Relaxed structures from a DFT study of SiH adsorbed on Si-terminated hexagonal MoSi2(10-11)

They can include metastable forms and reference structures, such as a clean host or a free molecule. Learned potentials proposed many of the starting structures, and made any amorphous part.

A slab (HMo18Si43), relaxed in rev-vdW-DF2 with the first 27 atoms held:
62
Lattice="10.3614 0 0 -1.1248 10.3002 0 0 0 22.5" pbc="T T F"
Si 4.466 0.665 6
Si 9.451 2.389 6.018
Si 7.545 4.098 6
Si 2.169 5.822 6.018
Si 0.262 7.532 6
Si 5.248 9.255 6.018
Si 1.502 1.751 6.596
Si 4.58 5.184 6.596
Si 7.659 8.617 6.596
Si 7.383 1.099 7.139
Mo 5.476 2.832 7.148
Si 0.1 4.532 7.139
Mo 8.555 6.265 7.148
Si 3.179 7.965 7.139
Mo 1.273 9.699 7.148
Mo 9.818 0.487 7.717
Mo 2.536 3.92 7.717
Mo 5.614 7.354 7.717
Si 3.408 1.566 8.296
Mo 8.417 3.292 8.287
Si 6.487 4.999 8.296
Mo 1.134 6.726 8.287
Si -0.796 8.433 8.296
Mo 4.213 10.159 8.287
Si 0.491 2.657 8.839
Si 3.57 6.09 8.839
Si 6.649 9.524 8.839
Si 1.397 0.375 9.355
Si 6.365 2.116 9.427
Si 4.463 3.803 9.388
Si 9.448 5.526 9.433
Si 7.547 7.235 9.376
Si 2.154 8.948 9.413
Si 8.768 1.494 10.073
Si 1.506 4.912 10.096
Si 4.566 8.345 10.103
Si 4.249 0.763 10.542
Mo 2.383 2.546 10.481
Mo 5.416 5.984 10.492
Mo 8.477 9.432 10.494
Si 7.37 4.266 10.603
Si 0.054 7.701 10.574
Mo 6.702 0.22 11.127
Mo 9.835 3.62 11.203
Mo 2.494 7.063 11.174
Mo 8.328 6.485 11.614
Mo 1.026 9.903 11.58
Mo 5.316 3.008 11.657
Si 0.284 1.239 11.802
Si 3.457 4.737 11.875
Si 6.463 8.157 11.878
Si 0.372 5.882 12.232
Si 7.753 2.41 12.262
Si 3.423 9.227 12.319
Si 3.031 1.617 12.846
Si 1.589 3.511 12.83
Si 6.274 5.174 12.845
Si 9.373 8.617 12.83
Si 8.673 0.034 12.878
Si 4.588 6.937 12.87
Si 5.475 0.974 13.279
H 5.959 0.956 14.699

A slab (HMo18Si43), relaxed in rev-vdW-DF2 with the first 27 atoms held:
62
Lattice="10.3614 0 0 -1.1248 10.3002 0 0 0 22.5" pbc="T T F"
Si 4.466 0.665 6
Si 9.451 2.389 6.018
Si 7.545 4.098 6
Si 2.169 5.822 6.018
Si 0.262 7.532 6
Si 5.248 9.255 6.018
Si 1.502 1.751 6.596
Si 4.58 5.184 6.596
Si 7.659 8.617 6.596
Si 7.383 1.099 7.139
Mo 5.476 2.832 7.148
Si 0.1 4.532 7.139
Mo 8.555 6.265 7.148
Si 3.179 7.965 7.139
Mo 1.273 9.699 7.148
Mo 9.818 0.487 7.717
Mo 2.536 3.92 7.717
Mo 5.614 7.354 7.717
Si 3.408 1.566 8.296
Mo 8.417 3.292 8.287
Si 6.487 4.999 8.296
Mo 1.134 6.726 8.287
Si -0.796 8.433 8.296
Mo 4.213 10.159 8.287
Si 0.491 2.657 8.839
Si 3.57 6.09 8.839
Si 6.649 9.524 8.839
Si 1.409 0.358 9.353
Si 6.347 2.103 9.427
Si 4.468 3.808 9.366
Si 9.43 5.549 9.427
Si 7.547 7.236 9.386
Si 2.169 8.962 9.421
Si 8.739 1.487 10.096
Si 1.472 4.92 10.084
Si 4.567 8.34 10.071
Mo 2.323 2.557 10.504
Mo 5.431 5.986 10.469
Mo 8.504 9.444 10.492
Si 4.28 0.832 10.592
Si 7.352 4.244 10.621
Si 0.079 7.694 10.6
Mo 9.79 3.636 11.125
Mo 6.721 0.161 11.173
Mo 2.515 7.061 11.167
Mo 5.235 3.068 11.606
Mo 8.351 6.486 11.637
Mo 1.089 9.884 11.606
Si 0.378 1.21 11.694
Si 3.408 4.737 11.797
Si 6.452 8.104 11.821
Si 3.489 9.259 12.234
Si 7.506 2.342 12.296
Si 0.402 5.842 12.263
Si 3.229 1.726 12.83
Si 6.281 5.183 12.826
Si 4.543 6.868 12.833
Si 9.401 8.602 12.835
Si 1.482 3.506 12.856
Si 7.604 10.262 12.863
Si 9.542 2.345 13.44
H 9.613 2.553 14.917

A slab (HMo18Si43), relaxed in rev-vdW-DF2 with the first 27 atoms held:
62
Lattice="10.3614 0 0 -1.1248 10.3002 0 0 0 22.5" pbc="T T F"
Si 4.466 0.665 6
Si 9.451 2.389 6.018
Si 7.545 4.098 6
Si 2.169 5.822 6.018
Si 0.262 7.532 6
Si 5.248 9.255 6.018
Si 1.502 1.751 6.596
Si 4.58 5.184 6.596
Si 7.659 8.617 6.596
Si 7.383 1.099 7.139
Mo 5.476 2.832 7.148
Si 0.1 4.532 7.139
Mo 8.555 6.265 7.148
Si 3.179 7.965 7.139
Mo 1.273 9.699 7.148
Mo 9.818 0.487 7.717
Mo 2.536 3.92 7.717
Mo 5.614 7.354 7.717
Si 3.408 1.566 8.296
Mo 8.417 3.292 8.287
Si 6.487 4.999 8.296
Mo 1.134 6.726 8.287
Si -0.796 8.433 8.296
Mo 4.213 10.159 8.287
Si 0.491 2.657 8.839
Si 3.57 6.09 8.839
Si 6.649 9.524 8.839
Si 1.381 0.374 9.379
Si 4.476 3.793 9.367
Si 9.448 5.557 9.421
Si 7.549 7.233 9.388
Si 2.159 8.961 9.434
Si 6.379 2.082 9.455
Si 1.504 4.925 10.067
Si 4.581 8.322 10.073
Si 8.75 1.499 10.165
Si 4.247 0.837 10.548
Mo 2.345 2.567 10.483
Si 7.344 4.197 10.542
Mo 5.451 5.962 10.484
Mo 8.485 9.418 10.481
Si 0.073 7.709 10.595
Mo 6.666 0.138 11.149
Mo 9.837 3.679 11.12
Mo 2.534 7.048 11.202
Mo 5.273 3.044 11.63
Mo 8.369 6.451 11.626
Mo 1.03 9.925 11.619
Si 3.4 4.684 11.805
Si 0.277 1.306 11.898
Si 6.519 8.145 11.884
Si 0.44 5.875 12.237
Si 3.423 9.3 12.188
Si 3.205 1.754 12.817
Si 1.47 3.453 12.842
Si 7.941 3.47 12.797
Si 6.117 5.135 12.842
Si 4.626 6.965 12.836
Si 9.337 8.6 12.829
Si 8.771 0.086 12.856
Si 6.653 1.512 13.239
H 6.375 1.267 14.688
